Relaxed surfaces of NbO2 (I41/a)

Miller indices refer to the conventional cell with roughly a = 13.7 Å, c = 6.0 Å. A slab's termination, or an adsorbate's site, needn't be the most stable one. Unless it was free, the lattice is the bulk crystal's, which may come from another functional.

A (100) slab (32 Nb and 64 O atoms), relaxed in RPBE with the first 72 atoms held:
96
Lattice="6.0763 0 0 0 13.8956 0 0 0 28.2881" pbc="T T F"
O 2.97 1.747 6.25
O 5.966 1.73 6.236
O 0.11 8.678 6.236
O 3.106 8.695 6.25
Nb 1.369 1.599 7.33
Nb 4.708 8.547 7.33
O 1.501 3.768 7.429
O 4.557 6.534 7.443
O 4.575 10.716 7.429
O 1.519 13.482 7.443
Nb 4.391 1.894 7.5
O 4.583 3.897 7.451
O 1.504 6.666 7.458
Nb 1.686 8.842 7.5
O 1.493 10.845 7.451
O 4.572 13.614 7.458
Nb 2.897 5.212 7.8
Nb 3.18 12.16 7.8
Nb 0.134 5.221 7.943
Nb 5.942 12.169 7.943
O 3.03 1.748 8.921
O 6.074 1.753 8.889
O 0.002 8.701 8.889
O 3.046 8.696 8.921
O 3.061 5.197 9.674
O 3.015 12.145 9.674
O 0.016 5.207 9.775
O 6.06 12.155 9.775
Nb 0.161 1.736 10.919
Nb 5.916 8.684 10.919
O 4.56 0.339 11.048
O 1.517 7.287 11.048
O 1.455 0.182 11.058
Nb 2.899 1.729 11.132
O 4.567 3.126 11.057
O 1.47 3.291 11.065
O 4.621 7.13 11.058
Nb 3.178 8.677 11.132
O 1.51 10.074 11.057
O 4.606 10.239 11.065
Nb 4.4 5.098 11.29
Nb 1.713 5.314 11.29
Nb 1.677 12.046 11.29
Nb 4.364 12.261 11.29
O 0.035 5.209 12.69
O 6.042 12.157 12.69
O 3.071 5.203 12.819
O 3.006 12.151 12.819
O 6.044 1.745 12.969
O 0.032 8.692 12.969
O 3.003 1.738 13.098
O 3.073 8.686 13.098
Nb 1.326 1.634 14.498
Nb 4.715 1.85 14.498
Nb 4.751 8.582 14.498
Nb 1.361 8.797 14.498
O 1.568 3.657 14.723
O 4.548 3.822 14.731
Nb 0.139 5.219 14.657
O 4.555 6.609 14.74
O 1.583 6.766 14.731
O 4.508 10.605 14.723
O 1.529 10.769 14.731
Nb 5.937 12.166 14.657
O 1.521 13.556 14.74
O 4.494 13.713 14.731
Nb 2.878 5.212 14.869
Nb 3.199 12.16 14.869
O 3.022 1.741 16.013
O 3.054 8.689 16.013
O 6.053 1.751 16.114
O 0.023 8.699 16.114
O 0.009 5.202 16.867
O 3.042 5.196 16.896
O 3.034 12.145 16.897
O 6.064 12.15 16.866
Nb 2.904 1.73 17.845
Nb 3.172 8.678 17.845
Nb 0.14 1.739 17.988
Nb 5.935 8.687 17.988
O 1.533 0.285 18.33
O 4.558 0.417 18.346
O 4.531 3.055 18.336
Nb 4.724 5.058 18.29
O 4.541 7.232 18.329
O 1.519 7.365 18.346
O 1.543 10.001 18.336
Nb 1.355 12.007 18.287
O 1.537 3.181 18.361
O 4.54 10.13 18.361
Nb 1.669 5.352 18.455
Nb 4.41 12.299 18.456
O 0.068 5.203 19.538
O 3.147 5.219 19.549
O 2.927 12.168 19.548
O 6.009 12.152 19.536

A (100) slab with N added as an adsorbate (1 N, 32 Nb and 64 O atoms), relaxed in RPBE with the first 72 atoms held:
97
Lattice="6.0763 0 0 0 13.8956 0 0 0 28.2881" pbc="T T F"
O 2.97 1.747 6.25
O 5.966 1.73 6.236
O 0.11 8.678 6.236
O 3.106 8.695 6.25
Nb 1.369 1.599 7.33
Nb 4.708 8.547 7.33
O 1.501 3.768 7.429
O 4.557 6.534 7.443
O 4.575 10.716 7.429
O 1.519 13.482 7.443
Nb 4.391 1.894 7.5
O 4.583 3.897 7.451
O 1.504 6.666 7.458
Nb 1.686 8.842 7.5
O 1.493 10.845 7.451
O 4.572 13.614 7.458
Nb 2.897 5.212 7.8
Nb 3.18 12.16 7.8
Nb 0.134 5.221 7.943
Nb 5.942 12.169 7.943
O 3.03 1.748 8.921
O 6.074 1.753 8.889
O 0.002 8.701 8.889
O 3.046 8.696 8.921
O 3.061 5.197 9.674
O 3.015 12.145 9.674
O 0.016 5.207 9.775
O 6.06 12.155 9.775
Nb 0.161 1.736 10.919
Nb 5.916 8.684 10.919
O 4.56 0.339 11.048
O 1.517 7.287 11.048
O 1.455 0.182 11.058
Nb 2.899 1.729 11.132
O 4.567 3.126 11.057
O 1.47 3.291 11.065
O 4.621 7.13 11.058
Nb 3.178 8.677 11.132
O 1.51 10.074 11.057
O 4.606 10.239 11.065
Nb 4.4 5.098 11.29
Nb 1.713 5.314 11.29
Nb 1.677 12.046 11.29
Nb 4.364 12.261 11.29
O 0.035 5.209 12.69
O 6.042 12.157 12.69
O 3.071 5.203 12.819
O 3.006 12.151 12.819
O 6.044 1.745 12.969
O 0.032 8.692 12.969
O 3.003 1.738 13.098
O 3.073 8.686 13.098
Nb 1.326 1.634 14.498
Nb 4.715 1.85 14.498
Nb 4.751 8.582 14.498
Nb 1.361 8.797 14.498
O 1.568 3.657 14.723
O 4.548 3.822 14.731
Nb 0.139 5.219 14.657
O 4.555 6.609 14.74
O 1.583 6.766 14.731
O 4.508 10.605 14.723
O 1.529 10.769 14.731
Nb 5.937 12.166 14.657
O 1.521 13.556 14.74
O 4.494 13.713 14.731
Nb 2.878 5.212 14.869
Nb 3.199 12.16 14.869
O 3.022 1.741 16.013
O 3.054 8.689 16.013
O 6.053 1.751 16.114
O 0.023 8.699 16.114
O 0.006 5.196 16.877
O 3.035 5.195 16.876
O 3.045 12.141 16.878
O 6.071 12.156 16.881
Nb 2.97 1.728 17.84
Nb 3.179 8.678 17.848
Nb 5.927 8.678 17.991
O 1.648 0.392 18.297
O 1.664 3.072 18.336
O 4.461 3.073 18.344
Nb 4.643 5.067 18.301
O 4.539 7.211 18.308
O 1.523 7.337 18.32
O 1.52 10.015 18.311
O 4.54 10.145 18.332
Nb 1.475 12.013 18.269
O 4.442 0.402 18.355
Nb 1.585 5.34 18.401
Nb 4.532 12.276 18.439
Nb 0.02 1.727 18.824
O 0.034 5.16 19.512
O 3.085 5.238 19.505
O 2.993 12.135 19.505
O 0.013 12.198 19.514
N 0.033 1.722 20.508

A (100) slab with N added as an adsorbate (1 N, 32 Nb and 64 O atoms), relaxed in RPBE with the first 72 atoms held:
97
Lattice="6.0763 0 0 0 13.8956 0 0 0 28.2881" pbc="T T F"
O 2.97 1.747 6.25
O 5.966 1.73 6.236
O 0.11 8.678 6.236
O 3.106 8.695 6.25
Nb 1.369 1.599 7.33
Nb 4.708 8.547 7.33
O 1.501 3.768 7.429
O 4.557 6.534 7.443
O 4.575 10.716 7.429
O 1.519 13.482 7.443
Nb 4.391 1.894 7.5
O 4.583 3.897 7.451
O 1.504 6.666 7.458
Nb 1.686 8.842 7.5
O 1.493 10.845 7.451
O 4.572 13.614 7.458
Nb 2.897 5.212 7.8
Nb 3.18 12.16 7.8
Nb 0.134 5.221 7.943
Nb 5.942 12.169 7.943
O 3.03 1.748 8.921
O 6.074 1.753 8.889
O 0.002 8.701 8.889
O 3.046 8.696 8.921
O 3.061 5.197 9.674
O 3.015 12.145 9.674
O 0.016 5.207 9.775
O 6.06 12.155 9.775
Nb 0.161 1.736 10.919
Nb 5.916 8.684 10.919
O 4.56 0.339 11.048
O 1.517 7.287 11.048
O 1.455 0.182 11.058
Nb 2.899 1.729 11.132
O 4.567 3.126 11.057
O 1.47 3.291 11.065
O 4.621 7.13 11.058
Nb 3.178 8.677 11.132
O 1.51 10.074 11.057
O 4.606 10.239 11.065
Nb 4.4 5.098 11.29
Nb 1.713 5.314 11.29
Nb 1.677 12.046 11.29
Nb 4.364 12.261 11.29
O 0.035 5.209 12.69
O 6.042 12.157 12.69
O 3.071 5.203 12.819
O 3.006 12.151 12.819
O 6.044 1.745 12.969
O 0.032 8.692 12.969
O 3.003 1.738 13.098
O 3.073 8.686 13.098
Nb 1.326 1.634 14.498
Nb 4.715 1.85 14.498
Nb 4.751 8.582 14.498
Nb 1.361 8.797 14.498
O 1.568 3.657 14.723
O 4.548 3.822 14.731
Nb 0.139 5.219 14.657
O 4.555 6.609 14.74
O 1.583 6.766 14.731
O 4.508 10.605 14.723
O 1.529 10.769 14.731
Nb 5.937 12.166 14.657
O 1.521 13.556 14.74
O 4.494 13.713 14.731
Nb 2.878 5.212 14.869
Nb 3.199 12.16 14.869
O 3.022 1.741 16.013
O 3.054 8.689 16.013
O 6.053 1.751 16.114
O 0.023 8.699 16.114
O 0.021 5.125 16.836
O 0.02 12.215 16.824
O 3.034 5.123 16.877
O 3.011 12.228 16.886
Nb 2.895 1.715 17.844
Nb 3.171 8.764 17.909
Nb 0.15 1.73 17.986
O 4.577 7.121 17.965
Nb 5.907 8.779 18.067
Nb 4.697 4.941 18.238
O 4.559 10.313 18.221
O 1.535 0.285 18.349
O 1.517 7.393 18.289
O 1.545 10.09 18.309
Nb 1.259 12.058 18.293
O 4.562 0.425 18.351
O 4.535 2.994 18.375
O 1.549 3.167 18.371
Nb 1.636 5.414 18.418
Nb 4.302 12.328 18.452
N 4.507 7.885 19.243
O 0.042 5.214 19.481
O 3.147 5.247 19.479
O 5.947 12.2 19.538
O 2.869 12.201 19.576

A (100) slab with O added as an adsorbate (32 Nb and 65 O atoms), relaxed in RPBE with the first 72 atoms held:
97
Lattice="6.0763 0 0 0 13.8956 0 0 0 28.2881" pbc="T T F"
O 2.97 1.747 6.25
O 5.966 1.73 6.236
O 0.11 8.678 6.236
O 3.106 8.695 6.25
Nb 1.369 1.599 7.33
Nb 4.708 8.547 7.33
O 1.501 3.768 7.429
O 4.557 6.534 7.443
O 4.575 10.716 7.429
O 1.519 13.482 7.443
Nb 4.391 1.894 7.5
O 4.583 3.897 7.451
O 1.504 6.666 7.458
Nb 1.686 8.842 7.5
O 1.493 10.845 7.451
O 4.572 13.614 7.458
Nb 2.897 5.212 7.8
Nb 3.18 12.16 7.8
Nb 0.134 5.221 7.943
Nb 5.942 12.169 7.943
O 3.03 1.748 8.921
O 6.074 1.753 8.889
O 0.002 8.701 8.889
O 3.046 8.696 8.921
O 3.061 5.197 9.674
O 3.015 12.145 9.674
O 0.016 5.207 9.775
O 6.06 12.155 9.775
Nb 0.161 1.736 10.919
Nb 5.916 8.684 10.919
O 4.56 0.339 11.048
O 1.517 7.287 11.048
O 1.455 0.182 11.058
Nb 2.899 1.729 11.132
O 4.567 3.126 11.057
O 1.47 3.291 11.065
O 4.621 7.13 11.058
Nb 3.178 8.677 11.132
O 1.51 10.074 11.057
O 4.606 10.239 11.065
Nb 4.4 5.098 11.29
Nb 1.713 5.314 11.29
Nb 1.677 12.046 11.29
Nb 4.364 12.261 11.29
O 0.035 5.209 12.69
O 6.042 12.157 12.69
O 3.071 5.203 12.819
O 3.006 12.151 12.819
O 6.044 1.745 12.969
O 0.032 8.692 12.969
O 3.003 1.738 13.098
O 3.073 8.686 13.098
Nb 1.326 1.634 14.498
Nb 4.715 1.85 14.498
Nb 4.751 8.582 14.498
Nb 1.361 8.797 14.498
O 1.568 3.657 14.723
O 4.548 3.822 14.731
Nb 0.139 5.219 14.657
O 4.555 6.609 14.74
O 1.583 6.766 14.731
O 4.508 10.605 14.723
O 1.529 10.769 14.731
Nb 5.937 12.166 14.657
O 1.521 13.556 14.74
O 4.494 13.713 14.731
Nb 2.878 5.212 14.869
Nb 3.199 12.16 14.869
O 3.022 1.741 16.013
O 3.054 8.689 16.013
O 6.053 1.751 16.114
O 0.023 8.699 16.114
O 6.048 5.236 16.835
O 6.064 12.108 16.827
O 3.074 5.281 16.887
O 3.089 12.069 16.889
Nb 2.92 1.734 17.832
Nb 3.168 8.686 17.845
Nb 5.947 8.697 17.985
O 1.656 0.17 18.12
O 1.616 3.281 18.141
Nb 4.707 5.032 18.249
O 4.488 3.101 18.322
O 1.528 7.363 18.302
O 1.548 10.021 18.292
Nb 1.301 12.068 18.255
O 4.498 0.375 18.353
Nb 1.661 5.324 18.449
O 4.557 7.276 18.386
O 4.545 10.099 18.415
Nb 0.198 1.727 18.452
Nb 4.348 12.315 18.465
O 0.055 5.212 19.503
O 3.135 5.246 19.533
O 5.979 12.148 19.518
O 2.909 12.124 19.561
O 0.346 1.731 20.168

A (100) slab with CO added as an adsorbate (1 C, 32 Nb and 65 O atoms), relaxed in RPBE with the first 72 atoms held:
98
Lattice="6.0763 0 0 0 13.8956 0 0 0 28.2881" pbc="T T F"
O 2.97 1.747 6.25
O 5.966 1.73 6.236
O 0.11 8.678 6.236
O 3.106 8.695 6.25
Nb 1.369 1.599 7.33
Nb 4.708 8.547 7.33
O 1.501 3.768 7.429
O 4.557 6.534 7.443
O 4.575 10.716 7.429
O 1.519 13.482 7.443
Nb 4.391 1.894 7.5
O 4.583 3.897 7.451
O 1.504 6.666 7.458
Nb 1.686 8.842 7.5
O 1.493 10.845 7.451
O 4.572 13.614 7.458
Nb 2.897 5.212 7.8
Nb 3.18 12.16 7.8
Nb 0.134 5.221 7.943
Nb 5.942 12.169 7.943
O 3.03 1.748 8.921
O 6.074 1.753 8.889
O 0.002 8.701 8.889
O 3.046 8.696 8.921
O 3.061 5.197 9.674
O 3.015 12.145 9.674
O 0.016 5.207 9.775
O 6.06 12.155 9.775
Nb 0.161 1.736 10.919
Nb 5.916 8.684 10.919
O 4.56 0.339 11.048
O 1.517 7.287 11.048
O 1.455 0.182 11.058
Nb 2.899 1.729 11.132
O 4.567 3.126 11.057
O 1.47 3.291 11.065
O 4.621 7.13 11.058
Nb 3.178 8.677 11.132
O 1.51 10.074 11.057
O 4.606 10.239 11.065
Nb 4.4 5.098 11.29
Nb 1.713 5.314 11.29
Nb 1.677 12.046 11.29
Nb 4.364 12.261 11.29
O 0.035 5.209 12.69
O 6.042 12.157 12.69
O 3.071 5.203 12.819
O 3.006 12.151 12.819
O 6.044 1.745 12.969
O 0.032 8.692 12.969
O 3.003 1.738 13.098
O 3.073 8.686 13.098
Nb 1.326 1.634 14.498
Nb 4.715 1.85 14.498
Nb 4.751 8.582 14.498
Nb 1.361 8.797 14.498
O 1.568 3.657 14.723
O 4.548 3.822 14.731
Nb 0.139 5.219 14.657
O 4.555 6.609 14.74
O 1.583 6.766 14.731
O 4.508 10.605 14.723
O 1.529 10.769 14.731
Nb 5.937 12.166 14.657
O 1.521 13.556 14.74
O 4.494 13.713 14.731
Nb 2.878 5.212 14.869
Nb 3.199 12.16 14.869
O 3.022 1.741 16.013
O 3.054 8.689 16.013
O 6.053 1.751 16.114
O 0.023 8.699 16.114
O 0.04 5.148 16.836
O 0 12.193 16.832
O 3.005 5.126 16.869
O 3 12.209 16.865
Nb 2.902 1.729 17.848
Nb 3.158 8.675 17.851
Nb 0.117 1.745 17.986
O 4.469 7.101 18.141
Nb 5.836 8.677 18.112
O 4.499 10.242 18.21
O 4.551 0.428 18.338
O 4.514 3.048 18.312
Nb 4.736 5.092 18.257
O 1.529 7.318 18.32
O 1.542 10.049 18.292
Nb 1.342 11.987 18.269
O 1.51 0.322 18.38
O 1.525 3.138 18.423
Nb 1.675 5.364 18.43
Nb 4.394 12.274 18.418
O 0.071 5.212 19.514
O 3.145 5.197 19.523
O 5.993 12.147 19.509
O 2.912 12.177 19.516
C 5.688 8.657 20.369
O 5.618 8.65 21.52

A (100) slab with CO added as an adsorbate (1 C, 32 Nb and 65 O atoms), relaxed in RPBE with the first 72 atoms held:
98
Lattice="6.0763 0 0 0 13.8956 0 0 0 28.2881" pbc="T T F"
O 2.97 1.747 6.25
O 5.966 1.73 6.236
O 0.11 8.678 6.236
O 3.106 8.695 6.25
Nb 1.369 1.599 7.33
Nb 4.708 8.547 7.33
O 1.501 3.768 7.429
O 4.557 6.534 7.443
O 4.575 10.716 7.429
O 1.519 13.482 7.443
Nb 4.391 1.894 7.5
O 4.583 3.897 7.451
O 1.504 6.666 7.458
Nb 1.686 8.842 7.5
O 1.493 10.845 7.451
O 4.572 13.614 7.458
Nb 2.897 5.212 7.8
Nb 3.18 12.16 7.8
Nb 0.134 5.221 7.943
Nb 5.942 12.169 7.943
O 3.03 1.748 8.921
O 6.074 1.753 8.889
O 0.002 8.701 8.889
O 3.046 8.696 8.921
O 3.061 5.197 9.674
O 3.015 12.145 9.674
O 0.016 5.207 9.775
O 6.06 12.155 9.775
Nb 0.161 1.736 10.919
Nb 5.916 8.684 10.919
O 4.56 0.339 11.048
O 1.517 7.287 11.048
O 1.455 0.182 11.058
Nb 2.899 1.729 11.132
O 4.567 3.126 11.057
O 1.47 3.291 11.065
O 4.621 7.13 11.058
Nb 3.178 8.677 11.132
O 1.51 10.074 11.057
O 4.606 10.239 11.065
Nb 4.4 5.098 11.29
Nb 1.713 5.314 11.29
Nb 1.677 12.046 11.29
Nb 4.364 12.261 11.29
O 0.035 5.209 12.69
O 6.042 12.157 12.69
O 3.071 5.203 12.819
O 3.006 12.151 12.819
O 6.044 1.745 12.969
O 0.032 8.692 12.969
O 3.003 1.738 13.098
O 3.073 8.686 13.098
Nb 1.326 1.634 14.498
Nb 4.715 1.85 14.498
Nb 4.751 8.582 14.498
Nb 1.361 8.797 14.498
O 1.568 3.657 14.723
O 4.548 3.822 14.731
Nb 0.139 5.219 14.657
O 4.555 6.609 14.74
O 1.583 6.766 14.731
O 4.508 10.605 14.723
O 1.529 10.769 14.731
Nb 5.937 12.166 14.657
O 1.521 13.556 14.74
O 4.494 13.713 14.731
Nb 2.878 5.212 14.869
Nb 3.199 12.16 14.869
O 3.022 1.741 16.013
O 3.054 8.689 16.013
O 6.053 1.751 16.114
O 0.023 8.699 16.114
O 0.009 5.201 16.865
O 3.043 5.197 16.897
O 3.035 12.139 16.897
O 6.065 12.145 16.866
Nb 2.902 1.727 17.844
Nb 3.172 8.675 17.845
Nb 0.142 1.736 17.991
Nb 5.935 8.684 17.988
O 1.536 0.277 18.322
O 4.555 0.412 18.342
O 4.529 3.052 18.333
Nb 4.724 5.054 18.286
O 4.542 7.23 18.332
O 1.519 7.362 18.347
O 1.545 9.998 18.337
Nb 1.351 12.003 18.286
O 1.538 3.184 18.351
O 4.539 10.125 18.363
Nb 1.67 5.347 18.456
Nb 4.406 12.297 18.456
O 0.069 5.2 19.537
O 6.007 12.15 19.537
O 3.149 5.215 19.55
O 2.927 12.166 19.55
O 0.132 1.785 21.45
C 0.034 1.847 22.585

A (100) slab with OH added as an adsorbate (1 H, 32 Nb and 65 O atoms), relaxed in r2SCAN with the first 72 atoms held:
98
Lattice="5.9903 0 0 0 13.728 0 0 0 28.1537" pbc="T T F"
O 2.956 1.723 6.26
O 5.91 1.718 6.264
O 0.08 8.582 6.264
O 3.034 8.587 6.26
Nb 1.413 1.586 7.36
Nb 4.577 8.45 7.36
Nb 4.394 1.874 7.485
O 1.479 3.712 7.45
O 4.516 3.861 7.475
O 4.502 6.459 7.483
O 1.479 6.607 7.483
Nb 1.596 8.738 7.485
O 4.511 10.576 7.45
O 1.474 10.725 7.475
O 1.488 13.323 7.483
O 4.511 13.471 7.483
Nb 2.853 5.156 7.816
Nb 3.137 12.02 7.816
Nb 0.138 5.16 7.965
Nb 5.853 12.024 7.965
O 2.958 1.728 8.898
O 5.971 1.745 8.872
O 0.019 8.609 8.872
O 3.033 8.592 8.898
O 3.029 5.13 9.669
O 2.962 11.994 9.669
O 0.023 5.141 9.793
O 5.967 12.005 9.793
Nb 0.164 1.713 10.873
Nb 5.826 8.577 10.873
O 1.453 0.166 11.013
O 4.495 0.334 10.989
Nb 2.853 1.709 11.036
O 4.495 3.085 10.995
O 1.464 3.266 11.033
O 4.537 7.03 11.013
O 1.495 7.198 10.989
Nb 3.137 8.573 11.036
O 1.495 9.949 10.995
O 4.526 10.13 11.033
Nb 4.367 5.027 11.265
Nb 1.684 5.255 11.266
Nb 1.623 11.891 11.265
Nb 4.306 12.119 11.266
O 0.032 5.152 12.635
O 5.958 12.016 12.635
O 3.043 5.13 12.778
O 2.947 11.994 12.778
O 5.942 1.734 12.875
O 0.048 8.598 12.875
O 2.963 1.712 13.019
O 3.027 8.576 13.019
Nb 1.311 1.609 14.388
Nb 4.618 1.837 14.388
Nb 4.679 8.473 14.388
Nb 1.372 8.701 14.388
O 1.531 3.598 14.62
Nb 0.142 5.155 14.618
O 1.542 6.698 14.641
O 4.459 10.462 14.62
Nb 5.848 12.019 14.618
O 4.448 13.562 14.641
O 4.49 3.779 14.659
O 4.49 6.53 14.665
O 1.5 10.643 14.659
O 1.5 13.394 14.665
Nb 2.831 5.151 14.781
Nb 3.159 12.015 14.781
O 2.972 1.723 15.861
O 3.018 8.587 15.861
O 5.957 1.734 15.984
O 0.034 8.598 15.984
O 5.777 5.069 16.697
O 5.898 12.1 16.709
O 3.139 5.013 16.756
O 3.01 12.123 16.76
O 1.544 6.995 17.622
Nb 3.109 1.724 17.689
Nb 2.809 8.593 17.698
Nb 5.829 1.727 17.844
Nb 1.409 5.042 17.815
O 1.535 10.159 17.806
Nb 0.152 8.596 17.923
O 1.513 3.037 18.05
O 1.516 0.429 18.149
O 4.489 9.915 18.144
Nb 1.338 12.143 18.1
O 4.472 7.297 18.176
O 4.471 0.297 18.254
O 4.461 3.112 18.327
Nb 4.422 5.31 18.338
Nb 4.349 11.888 18.289
O 0.054 5.203 19.278
O 2.868 5.226 19.306
O 2.858 11.988 19.358
O 5.937 12.002 19.355
O 1.336 8.474 19.609
H 1.349 7.609 20.042

A (001) slab (64 Nb and 128 O atoms), relaxed in r2SCAN:
192
Lattice="13.728 0 0 0 13.728 0 0 0 26.8821" pbc="T T F"
O 0.221 8.407 7.173
O 7.039 8.425 7.178
O 6.689 12.168 7.178
O 13.507 12.185 7.173
O 10.04 8.463 7.527
O 3.688 12.129 7.527
O 3.11 8.506 7.586
O 10.618 12.086 7.586
Nb 5.102 8.568 7.792
Nb 12.024 8.562 7.797
Nb 1.704 12.03 7.797
Nb 8.626 12.024 7.792
Nb 8.394 8.348 8.501
Nb 5.334 12.244 8.501
Nb 1.489 8.341 8.575
Nb 12.239 12.251 8.575
O 11.96 3.111 8.687
O 1.768 3.753 8.687
O 8.642 0.027 8.784
O 5.086 6.837 8.784
O 1.651 0.02 8.852
O 12.077 6.844 8.852
O 5.224 10.177 8.886
O 12.151 10.179 8.905
O 1.577 10.413 8.905
O 8.504 10.415 8.886
O 12.101 0.367 9.028
O 5.09 3.201 9.012
O 8.638 3.663 9.012
O 1.627 6.497 9.028
O 5.282 0.263 9.072
O 8.446 6.601 9.072
Nb 1.685 1.937 9.346
Nb 12.043 4.927 9.346
Nb 8.692 1.891 9.422
Nb 5.036 4.973 9.422
Nb 5.208 8.548 10.246
Nb 12.128 8.531 10.23
Nb 8.52 12.044 10.246
Nb 1.6 12.061 10.23
Nb 11.994 1.923 10.257
Nb 1.734 4.941 10.257
O 7.262 8.581 10.393
O 10.063 8.565 10.385
O 3.665 12.027 10.385
O 6.466 12.011 10.393
O 3.262 1.736 10.474
O 7.127 1.76 10.533
O 6.601 5.104 10.533
O 10.466 5.128 10.474
O 0.454 8.507 10.457
O 3.154 8.546 10.494
O 10.574 12.046 10.494
O 13.274 12.085 10.457
Nb 5.192 1.663 10.613
O 0.137 1.9 10.635
O 13.591 4.964 10.635
Nb 8.536 5.201 10.613
O 10.15 1.752 10.787
O 3.578 5.112 10.787
Nb 8.712 8.734 11.667
Nb 5.016 11.859 11.667
Nb 1.847 8.776 11.813
Nb 11.881 11.816 11.813
Nb 1.742 1.903 11.89
Nb 11.986 4.961 11.89
O 12.041 7.12 11.896
O 5.195 7.161 11.855
O 12.037 9.922 11.877
O 5.137 9.952 11.891
O 8.591 10.64 11.891
O 1.691 10.67 11.877
O 8.533 13.431 11.855
O 1.687 13.472 11.896
O 5.155 0.168 12.008
O 12.022 0.285 12.007
O 5.172 3.223 11.974
O 8.556 3.641 11.974
O 1.706 6.579 12.007
O 8.573 6.696 12.008
Nb 8.587 1.606 12.106
Nb 5.141 5.258 12.106
O 11.984 3.01 12.196
O 1.744 3.854 12.196
Nb 5.218 1.697 13.326
Nb 8.51 5.167 13.326
O 7.178 8.608 13.276
O 9.983 8.558 13.285
O 3.745 12.034 13.285
O 6.55 11.985 13.276
Nb 12.12 1.459 13.439
Nb 1.608 5.405 13.439
Nb 12.12 8.323 13.443
O 0.346 8.562 13.364
O 3.159 8.585 13.367
O 10.569 12.007 13.367
O 13.382 12.03 13.364
Nb 1.608 12.269 13.443
O 0.346 1.698 13.518
O 3.159 1.721 13.515
O 10.569 5.143 13.515
O 13.382 5.166 13.518
O 7.178 1.744 13.606
O 9.983 1.694 13.597
O 6.55 5.121 13.606
O 3.745 5.17 13.597
Nb 5.218 8.561 13.556
Nb 8.51 12.031 13.556
O 11.984 9.874 14.686
O 1.744 10.718 14.686
Nb 8.587 8.47 14.776
Nb 5.141 12.122 14.776
O 5.155 7.032 14.874
O 12.022 7.149 14.875
O 5.172 10.087 14.909
O 8.556 10.505 14.909
O 1.706 13.443 14.875
O 8.573 13.56 14.874
O 5.195 0.297 15.027
O 12.041 0.256 14.986
O 5.137 3.088 14.991
O 12.037 3.058 15.005
O 1.691 3.806 15.005
O 8.591 3.776 14.991
O 1.687 6.608 14.986
O 8.533 6.567 15.027
Nb 1.742 8.767 14.992
Nb 11.986 11.825 14.992
Nb 1.847 1.912 15.069
Nb 11.881 4.952 15.069
Nb 8.712 1.869 15.215
Nb 5.016 4.995 15.215
O 10.15 8.616 16.095
O 3.578 11.976 16.095
O 0.137 8.764 16.248
O 13.591 11.828 16.248
Nb 5.192 8.528 16.27
O 7.127 8.624 16.349
O 6.601 11.968 16.349
Nb 8.536 12.065 16.27
O 0.454 1.643 16.425
O 3.154 1.682 16.389
O 10.574 5.182 16.389
O 13.274 5.221 16.425
O 3.262 8.6 16.408
O 10.466 11.992 16.408
O 7.262 1.717 16.489
O 10.063 1.701 16.497
O 6.466 5.147 16.489
O 3.665 5.163 16.497
Nb 5.208 1.684 16.636
Nb 8.52 5.18 16.636
Nb 11.994 8.787 16.625
Nb 1.734 11.805 16.625
Nb 12.128 1.667 16.653
Nb 1.6 5.197 16.653
Nb 1.685 8.802 17.536
Nb 8.692 8.755 17.46
Nb 5.036 11.837 17.46
Nb 12.043 11.791 17.536
O 5.282 7.127 17.81
O 8.446 13.465 17.81
O 12.101 7.231 17.854
O 5.09 10.065 17.87
O 8.638 10.527 17.87
O 1.627 13.361 17.854
O 5.224 3.313 17.996
O 12.151 3.315 17.977
O 1.577 3.549 17.977
O 8.504 3.551 17.996
O 1.651 6.884 18.03
O 12.077 13.708 18.03
O 8.642 6.891 18.098
O 5.086 13.701 18.098
O 11.96 9.975 18.195
O 1.768 10.617 18.195
Nb 1.489 1.477 18.307
Nb 12.239 5.387 18.307
Nb 8.394 1.484 18.381
Nb 5.334 5.38 18.381
Nb 5.102 1.704 19.09
Nb 12.024 1.698 19.085
Nb 1.704 5.166 19.085
Nb 8.626 5.16 19.09
O 3.11 1.642 19.296
O 10.618 5.222 19.296
O 10.04 1.599 19.355
O 3.688 5.265 19.355
O 0.221 1.543 19.709
O 7.039 1.56 19.704
O 6.689 5.304 19.704
O 13.507 5.321 19.709
